Relaxed point defects in BeSi2CN2 (Cm)

Each is one defect in a periodic cell, named by the atoms that it adds and removes. Nearby atoms may have rearranged, and its site needn't be the most stable one. Unless it was free, the lattice is the bulk crystal's, which may come from another functional.

V in place of one Be atom (Be17C18N36Si36V, charge +3), loosely relaxed in r2SCAN:
108
Lattice="7.6088 -4.4187 0.0012 7.6088 4.4187 0.0012 -3.4485 0 14.4287" pbc="T T T"
Si 5.151 0.001 0.03
N 5.039 -2.909 1.806
C 2.555 -1.463 1.812
N 7.589 -1.473 1.794
N 0.072 -0.003 1.789
N 5.098 0 1.823
C 10.144 0 1.821
C 2.556 1.463 1.812
N 7.589 1.468 1.793
N 5.042 2.91 1.806
V 13.536 0.002 2.287
Si 8.449 -2.875 2.388
Be 5.952 -1.377 2.421
Si 8.39 -0.001 2.369
Be 5.952 1.378 2.421
Si 8.448 2.872 2.388
Si 10.972 -1.478 2.5
Si 3.459 0 2.478
Si 10.971 1.478 2.501
N 13.5 0.001 4.126
C 8.434 -2.944 4.213
N 5.858 -1.464 4.162
N 3.395 0 4.242
C 8.423 0 4.213
N 5.858 1.465 4.162
C 8.434 2.944 4.213
N 10.996 -1.467 4.254
N 10.996 1.468 4.255
Si 6.69 -2.877 4.776
Si 6.658 0.001 4.769
Si 6.689 2.878 4.777
Be 4.202 -1.461 4.853
Si 9.335 -1.464 4.875
Si 1.747 0.001 4.861
Be 11.713 0.001 4.895
Be 4.202 1.464 4.853
Si 9.335 1.466 4.876
C 6.678 -2.95 6.58
N 4.159 -1.471 6.649
N 9.3 -1.471 6.618
N 1.693 0.002 6.607
C 6.68 0.001 6.588
N 11.767 0.001 6.643
N 4.158 1.473 6.649
N 9.3 1.474 6.619
C 6.678 2.953 6.581
Si 4.937 -2.939 7.247
Be 2.517 -1.468 7.242
Si 7.627 -1.467 7.177
Si 0.025 0.002 7.169
Si 4.939 0.001 7.249
Be 2.516 1.474 7.242
Si 7.627 1.47 7.176
Si 4.937 2.942 7.248
Be 10.117 0.003 7.251
N 4.992 -2.947 9.003
C 7.596 -1.472 9.003
C -0.01 0.002 8.997
N 4.99 0.002 9.007
C 7.596 1.476 9.003
N 4.992 2.949 9.004
N 2.517 -1.47 9.062
N 10.125 0.003 9.064
N 2.517 1.475 9.062
Si 6.657 -2.947 9.566
Be 4.162 -1.47 9.619
Si 9.337 -1.474 9.634
Si 1.728 0.002 9.636
Si 6.653 0.001 9.568
Be 11.772 0 9.613
Be 4.162 1.471 9.619
Si 9.336 1.478 9.634
Si 6.657 2.95 9.567
C 6.677 -2.949 11.407
N 9.281 -1.469 11.415
N 1.673 0.001 11.41
C 6.673 0 11.408
N 9.281 1.471 11.415
C 6.677 2.95 11.407
N 4.148 -1.473 11.474
N 11.756 0 11.481
N 4.148 1.472 11.474
Be 10.108 0.002 11.931
Si 4.945 -2.94 12.03
Be 2.501 -1.46 11.988
Si 7.607 -1.472 11.952
Si 0.009 0.001 11.967
Si 4.939 0 12.039
Be 2.5 1.465 11.988
Si 7.607 1.474 11.951
Si 4.944 2.941 12.029
N 4.998 -2.947 13.819
C 7.579 -1.47 13.809
C -0.014 0.001 13.819
N 4.995 0.001 13.822
C 7.579 1.472 13.809
N 4.998 2.949 13.818
N 2.504 -1.464 13.889
N 2.504 1.468 13.889
N 10.116 0.002 13.972
Be -3.406 -0.001 14.293
Si 6.666 -2.95 14.375
Si 1.688 -2.915 14.357
Be 4.165 -1.47 14.398
Si 6.655 0.001 14.383
Be 4.165 1.468 14.398
Si 1.688 2.917 14.358
Si 6.666 2.951 14.375

V in place of one Be atom (Be17C18N36Si36V, charge +1, atomic moments summing to 1.8 μB), loosely relaxed in r2SCAN:
108
Lattice="7.6088 -4.4187 0.0012 7.6088 4.4187 0.0012 -3.4485 0 14.4287" pbc="T T T"
Be 7.608 -1.471 0.008
Be 0.024 -0.001 0.04
Be 7.608 1.469 0.008
Si 5.145 -2.919 0.099
Si 5.156 0.001 0.059
Si 5.145 2.921 0.098
N 5.082 -2.936 1.85
C 2.539 -1.474 1.826
N 7.591 -1.475 1.787
N -0.01 -0.002 1.801
N 5.088 -0.001 1.825
C 10.149 -0.001 1.827
C 2.539 1.473 1.826
N 7.591 1.471 1.787
N 5.082 2.935 1.85
Si 8.392 -2.943 2.365
Be 5.912 -1.466 2.399
Si 8.389 -0.001 2.359
Be 13.52 0.001 2.401
Be 5.912 1.468 2.399
Si 8.392 2.942 2.364
Si 11.044 -1.474 2.475
Si 3.443 0 2.463
Si 11.044 1.474 2.475
C 8.417 -2.944 4.209
N 5.849 -1.473 4.169
N 10.995 -1.473 4.247
N 3.389 0 4.238
C 8.417 0 4.207
N 13.456 0 4.171
N 5.849 1.472 4.169
N 10.995 1.473 4.247
C 8.417 2.944 4.208
Si 6.644 -2.946 4.732
Si 6.644 0 4.731
Si 6.644 2.946 4.732
Be 4.202 -1.47 4.816
Si 9.336 -1.471 4.833
Si 1.729 0.001 4.827
Be 11.808 0.001 4.817
Be 4.202 1.472 4.816
Si 9.336 1.473 4.833
C 6.679 -2.947 6.569
N 9.298 -1.469 6.605
N 1.691 0.002 6.594
C 6.676 0.001 6.566
N 9.297 1.472 6.605
C 6.679 2.949 6.569
N 4.156 -1.471 6.651
N 11.759 0.001 6.661
N 4.156 1.472 6.65
Si 7.616 -1.471 7.135
Si 0.018 0.001 7.142
Si 7.616 1.473 7.135
Si 4.944 -2.942 7.222
Be 2.512 -1.462 7.203
Si 4.943 0.001 7.227
Be 10.116 0.003 7.196
Be 2.512 1.468 7.203
Si 4.944 2.944 7.221
N 4.993 -2.943 8.993
N 2.52 -1.46 9.041
C 7.587 -1.472 8.972
C -0.005 0.002 8.986
N 4.991 0.001 9.002
N 2.52 1.465 9.041
C 7.587 1.475 8.972
N 4.993 2.946 8.993
N 10.117 0.003 9.124
Si 6.657 -2.947 9.548
Si 6.657 2.95 9.547
Be 4.168 -1.473 9.61
Si 9.31 -1.507 9.585
Si 1.728 0.002 9.63
Si 6.656 0.001 9.55
Be 11.808 0 9.574
Be 4.168 1.472 9.61
Si 9.31 1.511 9.583
C 6.686 -2.955 11.39
N 9.215 -1.613 11.354
N 1.686 0.001 11.408
C 6.685 0 11.397
N 11.912 -0.001 11.423
N 9.214 1.616 11.353
C 6.685 2.956 11.39
N 4.162 -1.477 11.477
N 4.162 1.474 11.477
Si 7.577 -1.496 11.981
Be 2.506 -1.414 12.045
Si 0.021 0.001 11.978
V 10.086 0.005 12.005
Be 2.505 1.42 12.044
Si 7.576 1.497 11.982
Si 4.998 -2.915 12.065
Si 4.952 0 12.059
Si 4.997 2.915 12.066
N 5.011 -2.945 13.824
C 7.603 -1.47 13.815
C -0.009 0.001 13.814
N 5.008 0.001 13.822
C 7.603 1.472 13.816
N 5.011 2.945 13.824
N 2.5 -1.471 13.888
N 2.5 1.475 13.888
N 10.115 0.002 14.017
Si 6.678 -2.948 14.414
Si 6.672 0 14.412
Si 6.678 2.949 14.414

V in place of one Be atom (Be17C18N36Si36V, charge -1, atomic moments summing to 2.8 μB), loosely relaxed in r2SCAN:
108
Lattice="7.6088 -4.4187 0.0012 7.6088 4.4187 0.0012 -3.4485 0 14.4287" pbc="T T T"
Si 5.151 -2.943 0.042
Si 5.149 0.001 0.044
Si 5.148 2.944 0.043
N 0.004 0 1.736
N 5.093 -2.939 1.802
C 2.532 -1.463 1.786
N 7.586 -1.472 1.776
N 5.085 0 1.812
C 10.14 -0.003 1.822
C 2.53 1.471 1.801
N 7.587 1.47 1.779
N 5.088 2.935 1.804
Si 8.388 -0.002 2.35
Be 13.549 -0.003 2.34
Si 8.393 2.949 2.337
Si 8.385 -2.946 2.353
Be 5.909 -1.468 2.381
Si 3.434 0.001 2.449
Be 5.908 1.472 2.382
Si 11.049 1.478 2.438
Si 11.053 -1.472 2.469
N 13.649 -0.02 4.029
C 8.394 -2.941 4.203
N 10.925 -1.653 4.202
N 5.856 -1.454 4.157
N 3.382 0.003 4.228
C 8.43 0.001 4.201
N 5.854 1.466 4.167
N 10.906 1.683 4.155
C 8.421 2.948 4.191
Si 6.607 -2.951 4.739
Si 6.655 -0.001 4.733
Si 6.672 2.936 4.71
Be 4.195 -1.45 4.802
Si 9.321 -1.5 4.829
Si 1.721 0.01 4.821
Be 4.187 1.445 4.805
Si 9.319 1.499 4.819
V 11.849 0.082 4.911
C 6.696 -2.952 6.589
N 9.301 -1.48 6.607
N 1.693 -0.004 6.596
C 6.681 -0.004 6.581
N 9.305 1.473 6.599
C 6.663 2.954 6.57
N 4.149 -1.46 6.676
N 4.157 1.459 6.678
N 11.727 -0.043 6.941
Si 7.627 1.477 7.144
Si 4.945 -2.949 7.22
Be 2.513 -1.468 7.216
Si 7.632 -1.482 7.157
Si 0.021 0.003 7.151
Si 4.941 -0.008 7.248
Be 2.511 1.469 7.218
Be 10.094 -0.01 7.281
Si 4.943 2.909 7.306
N 5.003 -2.918 9.021
C 7.606 -1.467 9
C -0.008 -0.002 8.996
N 5 0.002 9.019
C 7.606 1.475 8.99
N 2.514 -1.471 9.075
N 10.106 0.002 9.11
N 2.518 1.476 9.077
N 5.012 2.914 9.067
Si 6.659 -2.939 9.566
Be 4.173 -1.474 9.63
Si 1.726 0.002 9.645
Si 6.664 0.002 9.572
Be 11.778 0.004 9.623
Be 4.17 1.462 9.648
Si 6.674 2.941 9.588
Si 9.331 -1.474 9.662
Si 9.333 1.477 9.659
C 6.683 -2.946 11.403
N 9.282 -1.478 11.427
N 1.677 0.001 11.413
C 6.681 0.001 11.409
N 9.282 1.479 11.426
C 6.688 2.946 11.418
N 4.153 -1.471 11.473
N 11.762 0 11.472
N 4.152 1.468 11.48
Si 4.949 -2.945 12.045
Be 2.5 -1.467 12.042
Si 7.616 -1.474 11.985
Si 0.013 0.004 11.98
Be 10.108 0.002 12.043
Be 2.499 1.471 12.046
Si 7.618 1.472 11.99
Si 4.947 2.946 12.046
Si 4.947 -0.001 12.056
N 4.998 -2.942 13.805
C 7.587 -1.472 13.815
C -0.015 0.005 13.807
N 4.999 0.001 13.817
C 7.588 1.472 13.819
N 4.997 2.944 13.804
N 2.495 -1.469 13.875
N 10.102 0.001 13.877
N 2.495 1.473 13.878
Si 6.661 -2.948 14.399
Be 4.153 -1.473 14.421
Si 6.664 -0.002 14.409
Be 11.769 0 14.411
Be 4.153 1.47 14.422
Si 6.662 2.953 14.389

V in place of one Be atom (Be17C18N36Si36V, atomic moments summing to 2.5 μB), loosely relaxed in r2SCAN:
108
Lattice="7.6088 -4.4187 0.0012 7.6088 4.4187 0.0012 -3.4485 0 14.4287" pbc="T T T"
Be 0.011 0 0.031
Si 5.163 -2.934 0.085
Si 5.157 0.001 0.056
Si 5.156 2.934 0.092
C 2.537 -1.473 1.821
N 7.592 -1.473 1.789
N -0.007 -0.002 1.809
N 5.085 0 1.829
C 10.149 0 1.826
C 2.536 1.472 1.824
N 7.592 1.471 1.788
N 5.081 -2.931 1.852
N 5.08 2.929 1.857
Si 8.391 -2.943 2.36
Be 5.908 -1.467 2.394
Si 8.39 -0.001 2.354
Be 13.516 0.001 2.391
Be 5.908 1.468 2.396
Si 8.392 2.942 2.359
Si 11.045 -1.476 2.469
Si 3.441 0 2.457
Si 11.047 1.476 2.467
C 8.417 -2.943 4.208
N 5.849 -1.472 4.17
N 10.994 -1.472 4.246
N 3.388 0 4.235
C 8.417 0.001 4.205
N 13.455 0 4.17
N 5.85 1.471 4.171
N 10.994 1.473 4.244
C 8.417 2.944 4.208
Si 6.643 -2.946 4.732
Si 6.644 0 4.732
Si 6.644 2.947 4.731
Be 4.201 -1.469 4.816
Si 9.336 -1.471 4.836
Si 1.729 0.001 4.828
Be 11.807 0.002 4.817
Be 4.201 1.472 4.816
Si 9.337 1.473 4.835
C 6.68 -2.948 6.567
N 4.159 -1.469 6.646
N 9.297 -1.468 6.605
N 1.689 0.002 6.592
C 6.679 0.001 6.565
N 4.159 1.472 6.647
N 9.298 1.472 6.604
C 6.681 2.951 6.566
N 11.759 0.001 6.661
Si 7.617 -1.472 7.145
Si 7.618 1.475 7.144
Si 4.946 -2.941 7.228
Be 2.516 -1.459 7.21
Si 0.018 0.002 7.154
Si 4.947 0.002 7.233
Be 10.115 0.003 7.207
Be 2.516 1.467 7.21
Si 4.946 2.945 7.227
N 4.993 -2.939 8.989
N 2.526 -1.454 9.027
C 7.585 -1.474 8.973
C -0.006 0.004 8.993
N 5 0.004 9.002
N 2.526 1.459 9.029
C 7.589 1.479 8.972
N 4.995 2.944 8.989
N 10.111 0.001 9.134
Si 6.652 -2.946 9.569
Be 4.169 -1.468 9.618
Si 9.309 -1.522 9.602
Si 1.732 0.002 9.643
Si 6.667 0.004 9.561
Be 11.808 0.001 9.599
Be 4.169 1.472 9.618
Si 9.314 1.524 9.606
Si 6.656 2.95 9.563
N 9.184 -1.706 11.333
N 9.208 1.691 11.338
C 6.66 -2.953 11.404
N 1.684 -0.001 11.412
C 6.705 0.004 11.405
N 11.96 0 11.385
C 6.678 2.955 11.397
N 4.17 -1.46 11.469
N 4.166 1.473 11.474
Si 7.581 -1.518 11.98
Be 2.506 -1.434 12.036
Si 0.014 0.005 11.972
V 10.06 -0.026 11.969
Be 2.501 1.428 12.039
Si 7.598 1.516 11.976
Si 4.947 -2.937 12.062
Si 4.963 0.004 12.053
Si 4.976 2.938 12.056
N 5.007 -2.944 13.83
C 7.605 -1.472 13.82
C -0.009 0.002 13.816
N 5.013 0.003 13.821
C 7.61 1.474 13.816
N 5.008 2.946 13.824
N 2.5 -1.466 13.897
N 2.499 1.472 13.897
N 10.119 -0.002 14.057
Si 6.674 -2.946 14.403
Be 4.158 -1.473 14.427
Si 6.68 0.002 14.404
Be 4.157 1.472 14.427
Si 6.677 2.947 14.4

V in place of one Be atom (Be17C18N36Si36V, charge +2, atomic moments summing to 0.9 μB), loosely relaxed in r2SCAN:
108
Lattice="7.6088 -4.4187 0.0012 7.6088 4.4187 0.0012 -3.4485 0 14.4287" pbc="T T T"
Si 5.149 0.001 0.033
N 5.015 -2.871 1.781
C 2.55 -1.466 1.813
N 7.59 -1.478 1.793
N 0.115 -0.002 1.782
N 5.096 0 1.821
C 10.139 -0.001 1.822
C 2.551 1.466 1.813
N 7.589 1.474 1.792
N 5.018 2.873 1.781
V 13.558 0.005 2.257
Si 8.45 -2.889 2.388
Be 5.933 -1.401 2.408
Si 8.385 -0.001 2.368
Be 5.932 1.404 2.408
Si 8.448 2.886 2.388
Si 10.99 -1.484 2.485
Si 3.454 0.001 2.468
Si 10.987 1.483 2.486
C 8.435 -2.94 4.218
N 5.859 -1.47 4.165
N 11.001 -1.468 4.247
N 3.398 0 4.238
C 8.424 0 4.213
N 13.503 0.001 4.177
N 5.858 1.469 4.165
N 11 1.468 4.248
C 8.434 2.94 4.218
Si 6.678 -2.903 4.774
Be 4.206 -1.467 4.842
Si 6.656 0.001 4.761
Be 4.206 1.469 4.842
Si 6.677 2.905 4.774
Si 9.342 -1.465 4.866
Si 1.747 0.001 4.851
Be 11.761 0.001 4.87
Si 9.342 1.466 4.867
C 6.688 -2.944 6.586
N 9.305 -1.469 6.616
N 1.698 0.001 6.604
C 6.686 0.001 6.586
N 11.771 0.001 6.648
N 9.305 1.472 6.616
C 6.687 2.946 6.586
N 4.16 -1.473 6.652
N 4.16 1.474 6.652
Si 4.946 -2.942 7.243
Be 2.516 -1.47 7.238
Si 7.632 -1.468 7.173
Si 0.028 0.001 7.165
Si 4.945 0.001 7.243
Be 10.121 0.003 7.245
Be 2.516 1.475 7.238
Si 7.632 1.471 7.173
Si 4.946 2.944 7.243
N 4.991 -2.946 9.003
C 7.6 -1.47 9.003
C -0.007 0.002 8.995
N 4.99 0.001 9.004
C 7.6 1.474 9.003
N 4.991 2.949 9.004
N 2.516 -1.47 9.065
N 10.125 0.003 9.067
N 2.516 1.476 9.065
Si 6.657 -2.947 9.562
Be 4.163 -1.471 9.623
Si 9.336 -1.473 9.641
Si 1.727 0.002 9.64
Si 6.653 0.001 9.565
Be 11.773 0 9.618
Be 4.163 1.471 9.623
Si 9.336 1.477 9.641
Si 6.657 2.949 9.563
C 6.672 -2.949 11.4
N 9.28 -1.468 11.42
N 1.672 0.001 11.411
C 6.666 0 11.401
N 9.28 1.47 11.42
C 6.672 2.95 11.4
N 4.149 -1.473 11.473
N 11.755 -0.001 11.483
N 4.149 1.471 11.472
Si 4.942 -2.941 12.038
Be 2.5 -1.462 12.007
Si 7.602 -1.472 11.953
Si 0.006 0.001 11.966
Si 4.938 0 12.046
Be 10.105 0.002 11.96
Be 2.499 1.466 12.007
Si 7.602 1.473 11.952
Si 4.942 2.941 12.038
N 4.996 -2.947 13.819
C 7.575 -1.471 13.798
C -0.016 0.001 13.814
N 4.993 0.001 13.825
C 7.574 1.473 13.797
N 4.995 2.948 13.819
N 2.497 -1.463 13.878
N 2.497 1.467 13.878
N 10.105 0.002 13.993
Be -3.413 -0.001 14.33
Si 1.672 -2.906 14.396
Si 6.665 -2.948 14.381
Be 4.155 -1.472 14.404
Si 6.657 0.001 14.386
Be 4.155 1.47 14.404
Si 1.673 2.909 14.398
Si 6.664 2.949 14.38
